Relaxed structures from a DFT study of AlH(acac) adsorbed on Mo(110)

They can include metastable forms and reference structures, such as a clean host or a free molecule. Learned potentials proposed many of the starting structures, and made any amorphous part.

A slab (AlC5H8Mo64O2), relaxed in rev-vdW-DF2 with the first 32 atoms held:
80
Lattice="10.9074 0 0 -3.6358 10.2836 0 0 0 25" pbc="T T F"
Mo 0 0 6
Mo 2.727 0 6
Mo 5.454 0 6
Mo 8.181 0 6
Mo -0.909 2.571 6
Mo 1.818 2.571 6
Mo 4.545 2.571 6
Mo 7.272 2.571 6
Mo -1.818 5.142 6
Mo 0.909 5.142 6
Mo 3.636 5.142 6
Mo 6.363 5.142 6
Mo -2.727 7.713 6
Mo 0 7.713 6
Mo 2.727 7.713 6
Mo 5.454 7.713 6
Mo 0.909 1.285 8.226
Mo 3.636 1.285 8.226
Mo 6.363 1.285 8.226
Mo 9.089 1.285 8.226
Mo 0 3.856 8.226
Mo 2.727 3.856 8.226
Mo 5.454 3.856 8.226
Mo 8.181 3.856 8.226
Mo -0.909 6.427 8.226
Mo 1.818 6.427 8.226
Mo 4.545 6.427 8.226
Mo 7.272 6.427 8.226
Mo -1.818 8.998 8.226
Mo 0.909 8.998 8.226
Mo 3.636 8.998 8.226
Mo 6.363 8.998 8.226
Mo 0.92 5.161 10.445
Mo 0.005 0.005 10.48
Mo 2.71 0.013 10.464
Mo -0.896 2.565 10.467
Mo 1.817 2.59 10.453
Mo 4.539 2.573 10.458
Mo 7.283 2.568 10.456
Mo -1.813 5.141 10.464
Mo 3.638 5.142 10.471
Mo 6.365 5.145 10.461
Mo -0.007 7.72 10.455
Mo 2.731 7.715 10.463
Mo 5.442 7.707 10.458
Mo 8.166 7.725 10.472
Mo 1.819 10.278 10.454
Mo 4.557 10.261 10.466
Mo 3.661 1.304 12.582
Mo 6.316 1.308 12.569
Mo 9.003 1.302 12.65
Mo 0.001 3.855 12.631
Mo 2.733 3.867 12.614
Mo 5.457 3.855 12.617
Mo 8.179 3.873 12.607
Mo -0.91 6.387 12.581
Mo 1.798 6.413 12.597
Mo 4.551 6.405 12.595
Mo 7.26 6.399 12.594
Mo 0.911 9.001 12.557
Mo 3.638 8.987 12.633
Mo 0.96 1.317 12.682
Mo -1.813 8.992 12.669
Mo 6.359 8.977 12.714
H -0.97 8.683 14.49
H 3.223 9.487 14.705
C -2.962 9.811 14.668
O 0.832 0.922 14.795
O 9.014 1.059 14.774
C 5.404 9.947 14.779
Al -0.46 2.26 14.92
C 6.632 9.242 14.943
C -1.785 9.057 15.229
C 4.146 9.358 15.352
H 6.598 8.282 15.462
H 4.262 8.295 15.595
H -2.09 8.148 15.762
H -1.204 9.723 15.884
H 3.858 9.92 16.257
H -0.462 2.947 16.352

A slab (AlC5H8Mo64O2), relaxed in rev-vdW-DF2 with the first 32 atoms held:
80
Lattice="10.9074 0 0 -3.6358 10.2836 0 0 0 25" pbc="T T F"
Mo 0 0 6
Mo 2.727 0 6
Mo 5.454 0 6
Mo 8.181 0 6
Mo -0.909 2.571 6
Mo 1.818 2.571 6
Mo 4.545 2.571 6
Mo 7.272 2.571 6
Mo -1.818 5.142 6
Mo 0.909 5.142 6
Mo 3.636 5.142 6
Mo 6.363 5.142 6
Mo -2.727 7.713 6
Mo 0 7.713 6
Mo 2.727 7.713 6
Mo 5.454 7.713 6
Mo 0.909 1.285 8.226
Mo 3.636 1.285 8.226
Mo 6.363 1.285 8.226
Mo 9.089 1.285 8.226
Mo 0 3.856 8.226
Mo 2.727 3.856 8.226
Mo 5.454 3.856 8.226
Mo 8.181 3.856 8.226
Mo -0.909 6.427 8.226
Mo 1.818 6.427 8.226
Mo 4.545 6.427 8.226
Mo 7.272 6.427 8.226
Mo -1.818 8.998 8.226
Mo 0.909 8.998 8.226
Mo 3.636 8.998 8.226
Mo 6.363 8.998 8.226
Mo 0.92 5.167 10.446
Mo 0.001 0.003 10.472
Mo 2.709 0.01 10.457
Mo -0.9 2.568 10.466
Mo 1.813 2.591 10.466
Mo 4.542 2.569 10.451
Mo 7.282 2.571 10.455
Mo -1.814 5.139 10.476
Mo 3.639 5.137 10.477
Mo 6.369 5.144 10.46
Mo -0.014 7.722 10.456
Mo 2.724 7.716 10.464
Mo 5.438 7.706 10.459
Mo 8.164 7.728 10.472
Mo 1.817 10.278 10.453
Mo 4.549 10.257 10.461
Mo 0.971 1.281 12.649
Mo 3.659 1.3 12.586
Mo 6.304 1.308 12.57
Mo 8.999 1.307 12.609
Mo 2.766 3.849 12.612
Mo 5.467 3.855 12.621
Mo 8.166 3.882 12.623
Mo -0.951 6.429 12.581
Mo 1.781 6.443 12.612
Mo 4.558 6.397 12.591
Mo 7.251 6.413 12.605
Mo 0.9 9.001 12.562
Mo 3.627 8.978 12.632
Mo -0.024 3.853 12.704
Mo -1.812 9 12.681
Mo 6.349 8.987 12.717
H 1.45 4.765 13.703
H -0.994 8.744 14.539
H 3.194 9.51 14.695
C -2.99 9.86 14.676
O 0.791 0.978 14.807
O 8.985 1.103 14.77
Al -0.507 2.311 14.777
C 5.374 9.98 14.753
C 6.606 9.281 14.941
C -1.819 9.111 15.26
C 4.121 9.391 15.338
H 6.572 8.331 15.478
H 4.243 8.33 15.589
H -2.132 8.203 15.793
H -1.253 9.781 15.924
H 3.832 9.958 16.241

A slab (AlC5H8Mo64O2), relaxed in rev-vdW-DF2 with the first 32 atoms held:
80
Lattice="10.9074 0 0 -3.6358 10.2836 0 0 0 25" pbc="T T F"
Mo 0 0 6
Mo 2.727 0 6
Mo 5.454 0 6
Mo 8.181 0 6
Mo -0.909 2.571 6
Mo 1.818 2.571 6
Mo 4.545 2.571 6
Mo 7.272 2.571 6
Mo -1.818 5.142 6
Mo 0.909 5.142 6
Mo 3.636 5.142 6
Mo 6.363 5.142 6
Mo -2.727 7.713 6
Mo 0 7.713 6
Mo 2.727 7.713 6
Mo 5.454 7.713 6
Mo 0.909 1.285 8.226
Mo 3.636 1.285 8.226
Mo 6.363 1.285 8.226
Mo 9.089 1.285 8.226
Mo 0 3.856 8.226
Mo 2.727 3.856 8.226
Mo 5.454 3.856 8.226
Mo 8.181 3.856 8.226
Mo -0.909 6.427 8.226
Mo 1.818 6.427 8.226
Mo 4.545 6.427 8.226
Mo 7.272 6.427 8.226
Mo -1.818 8.998 8.226
Mo 0.909 8.998 8.226
Mo 3.636 8.998 8.226
Mo 6.363 8.998 8.226
Mo 7.272 2.549 10.443
Mo -1.797 5.149 10.443
Mo 6.359 5.144 10.45
Mo 0.003 7.717 10.449
Mo 1.814 10.28 10.449
Mo 2.711 0.012 10.471
Mo -0.893 2.56 10.49
Mo 1.813 2.594 10.463
Mo 4.544 2.573 10.454
Mo 0.915 5.137 10.464
Mo 3.643 5.145 10.474
Mo 2.726 7.713 10.472
Mo 5.454 7.705 10.474
Mo 8.179 7.713 10.454
Mo 4.552 10.28 10.464
Mo 7.249 10.281 10.463
Mo 3.688 1.245 12.573
Mo 6.348 1.284 12.593
Mo 2.751 3.849 12.626
Mo 5.469 3.858 12.595
Mo 8.149 3.879 12.552
Mo -0.912 6.442 12.592
Mo 4.551 6.423 12.607
Mo 7.275 6.412 12.595
Mo 1.813 6.452 12.587
Mo -1.762 8.963 12.573
Mo 0.926 8.986 12.625
Mo 3.612 8.995 12.587
Mo 6.378 8.978 12.626
Mo 0.95 1.256 12.718
Mo 9.05 1.306 12.711
Mo -0.032 3.888 12.71
C 10.516 0.643 14.768
C 1.083 2.732 14.766
H 2.776 4.199 14.752
H 6.061 8.841 14.754
O 9.319 1.337 14.872
O 0.028 3.626 14.872
C 0.866 1.32 14.959
Al 9.133 3.184 14.956
C 2.358 3.315 15.319
C 6.757 9.53 15.32
H 1.675 0.749 15.421
H 3.148 2.563 15.432
H -3.178 9.036 15.43
H 2.138 3.77 16.302
H 6.257 9.584 16.304
H 8.539 3.603 16.369

A slab (AlC5H8Mo64O2), relaxed in rev-vdW-DF2 with the first 32 atoms held:
80
Lattice="10.9074 0 0 -3.6358 10.2836 0 0 0 25" pbc="T T F"
Mo 0 0 6
Mo 2.727 0 6
Mo 5.454 0 6
Mo 8.181 0 6
Mo -0.909 2.571 6
Mo 1.818 2.571 6
Mo 4.545 2.571 6
Mo 7.272 2.571 6
Mo -1.818 5.142 6
Mo 0.909 5.142 6
Mo 3.636 5.142 6
Mo 6.363 5.142 6
Mo -2.727 7.713 6
Mo 0 7.713 6
Mo 2.727 7.713 6
Mo 5.454 7.713 6
Mo 0.909 1.285 8.226
Mo 3.636 1.285 8.226
Mo 6.363 1.285 8.226
Mo 9.089 1.285 8.226
Mo 0 3.856 8.226
Mo 2.727 3.856 8.226
Mo 5.454 3.856 8.226
Mo 8.181 3.856 8.226
Mo -0.909 6.427 8.226
Mo 1.818 6.427 8.226
Mo 4.545 6.427 8.226
Mo 7.272 6.427 8.226
Mo -1.818 8.998 8.226
Mo 0.909 8.998 8.226
Mo 3.636 8.998 8.226
Mo 6.363 8.998 8.226
Mo -0.008 7.691 10.439
Mo -0.916 10.268 10.441
Mo -0.003 0.006 10.459
Mo 5.456 0.003 10.481
Mo 8.168 0.013 10.477
Mo -0.904 2.566 10.462
Mo 1.825 2.567 10.462
Mo 4.559 2.563 10.473
Mo 7.287 2.569 10.461
Mo 0.91 5.137 10.464
Mo 3.632 5.141 10.459
Mo 6.36 5.143 10.46
Mo 9.082 5.138 10.465
Mo -2.728 7.714 10.459
Mo 2.728 7.711 10.457
Mo 5.441 7.72 10.471
Mo 0.894 8.937 12.548
Mo 0.899 1.286 12.592
Mo 0.001 3.861 12.598
Mo 2.713 3.886 12.611
Mo 5.453 3.889 12.582
Mo 8.174 3.91 12.573
Mo -0.904 6.435 12.592
Mo 1.822 6.422 12.611
Mo 4.548 6.427 12.59
Mo 7.28 6.433 12.625
Mo -1.825 9.001 12.61
Mo 6.402 8.97 12.574
Mo 3.559 1.326 12.673
Mo 6.432 1.305 12.675
Mo 9.136 1.29 12.664
Mo 3.635 8.97 12.734
H 3.606 1.548 14.575
Al 4.787 0.263 14.694
C 7.517 0.614 14.702
H 9.666 1.285 14.772
O 6.306 1.295 14.862
C 3.859 9.454 15.072
H 4.845 9.003 15.224
C 8.675 1.393 15.307
H 8.425 2.458 15.376
C 2.816 8.81 15.758
O 1.615 9.328 15.934
H 2.239 6.767 15.972
H 4.002 7.043 16.144
H 8.912 1.005 16.314
C 3.008 7.455 16.359
H 2.861 7.524 17.449

A slab (AlC5H8Mo64O2), relaxed in rev-vdW-DF2 with the first 32 atoms held:
80
Lattice="10.9074 0 0 -3.6358 10.2836 0 0 0 25" pbc="T T F"
Mo 0 0 6
Mo 2.727 0 6
Mo 5.454 0 6
Mo 8.181 0 6
Mo -0.909 2.571 6
Mo 1.818 2.571 6
Mo 4.545 2.571 6
Mo 7.272 2.571 6
Mo -1.818 5.142 6
Mo 0.909 5.142 6
Mo 3.636 5.142 6
Mo 6.363 5.142 6
Mo -2.727 7.713 6
Mo 0 7.713 6
Mo 2.727 7.713 6
Mo 5.454 7.713 6
Mo 0.909 1.285 8.226
Mo 3.636 1.285 8.226
Mo 6.363 1.285 8.226
Mo 9.089 1.285 8.226
Mo 0 3.856 8.226
Mo 2.727 3.856 8.226
Mo 5.454 3.856 8.226
Mo 8.181 3.856 8.226
Mo -0.909 6.427 8.226
Mo 1.818 6.427 8.226
Mo 4.545 6.427 8.226
Mo 7.272 6.427 8.226
Mo -1.818 8.998 8.226
Mo 0.909 8.998 8.226
Mo 3.636 8.998 8.226
Mo 6.363 8.998 8.226
Mo 1.816 2.572 10.45
Mo -0.002 0.004 10.456
Mo 8.178 0.019 10.458
Mo -0.903 2.573 10.467
Mo 4.569 2.574 10.452
Mo 7.283 2.567 10.464
Mo 0.909 5.137 10.467
Mo 3.632 5.143 10.456
Mo 6.363 5.14 10.457
Mo 9.088 5.144 10.473
Mo -2.725 7.713 10.457
Mo 0.008 7.704 10.465
Mo 2.708 7.71 10.457
Mo 5.438 7.724 10.478
Mo -0.903 10.261 10.453
Mo 1.821 10.281 10.499
Mo 0.882 1.289 12.593
Mo 9.135 1.281 12.636
Mo 3.542 1.352 12.601
Mo 0.002 3.856 12.605
Mo 2.716 3.882 12.592
Mo 5.463 3.878 12.583
Mo 8.174 3.887 12.587
Mo -0.94 6.424 12.586
Mo 1.837 6.388 12.636
Mo 4.598 6.397 12.581
Mo 7.288 6.415 12.635
Mo -1.835 8.982 12.582
Mo 6.41 8.959 12.581
Mo 6.421 1.292 12.672
Mo 0.923 8.943 12.672
Mo 3.669 8.975 12.748
H 3.271 1.512 14.537
C 7.419 0.191 14.745
Al 4.69 0.547 14.666
C 2.291 8.37 14.747
H 9.128 1.633 14.809
H 1.497 6.28 14.81
O 6.361 1.111 14.949
O 1.073 9.067 14.947
C 3.562 9.05 14.96
C 8.696 0.74 15.341
C 2.194 6.984 15.344
H 3.176 6.505 15.436
H 5.838 10.255 15.429
H 4.328 8.507 15.521
H 8.47 1.149 16.343
H 1.729 7.063 16.344
